Relaxed crystal structures

NiPtO4 (I41md), relaxed in r2SCAN+U:
{"group": "I4_1md", "cell": {"a": 6.28, "c": 6.187}, "sites": [["Ni", "4a", 0, 0, 0], ["Pt", "4a", 0, 0, 0.4871], ["O", "8b", 0, 0.1924, 0.742], ["O", "8b", 0, 0.1967, 0.2429]]}

NiTiO4 (I41md), relaxed in r2SCAN+U:
{"group": "I4_1md", "cell": {"a": 6.274, "c": 5.845}, "sites": [["Ni", "4a", 0, 0, 0], ["Ti", "4a", 0, 0, 0.5076], ["O", "8b", 0, 0.1919, 0.764], ["O", "8b", 0, 0.1978, 0.2499]]}

Ni2PtGeO6 (R3), relaxed in r2SCAN+U:
{"group": "R3", "cell": {"a": 5.054, "c": 13.499}, "sites": [["Ni", "3a", 0, 0, 0.293], ["Ni", "3a", 0, 0, 0.7948], ["Ge", "3a", 0, 0, 0.9985], ["Pt", "3a", 0, 0, 0.4943], ["O", "9b", 0.0327, 0.3425, 0.0632], ["O", "9b", 0.6345, 0.9543, 0.5688]]}

NiPtO3 (P21/c), relaxed in r2SCAN+U:
{"group": "P2_1/n", "cell": {"a": 5.199, "b": 5.312, "c": 7.349, "beta": 89.87}, "sites": [["Pt", "4e", 0.7497, 0.0413, 0.1022], ["Ni", "4e", 0.7472, 0.4811, 0.8866], ["O", "4e", 0.6022, 0.1198, 0.8532], ["O", "4e", 0.6096, 0.3952, 0.1584], ["O", "4e", 0.0519, 0.2442, 0.0048]]}

NiPtO3 (C2/m), relaxed in r2SCAN+U:
{"group": "C2/m", "cell": {"a": 5.049, "b": 9.215, "c": 5.007, "beta": 106.51}, "sites": [["Pt", "4g", 0, 0.1596, 0], ["Ni", "4h", 0, 0.3502, 0.5], ["O", "4i", 0.2343, 0, 0.2384], ["O", "8j", 0.2498, 0.3053, 0.2475]]}
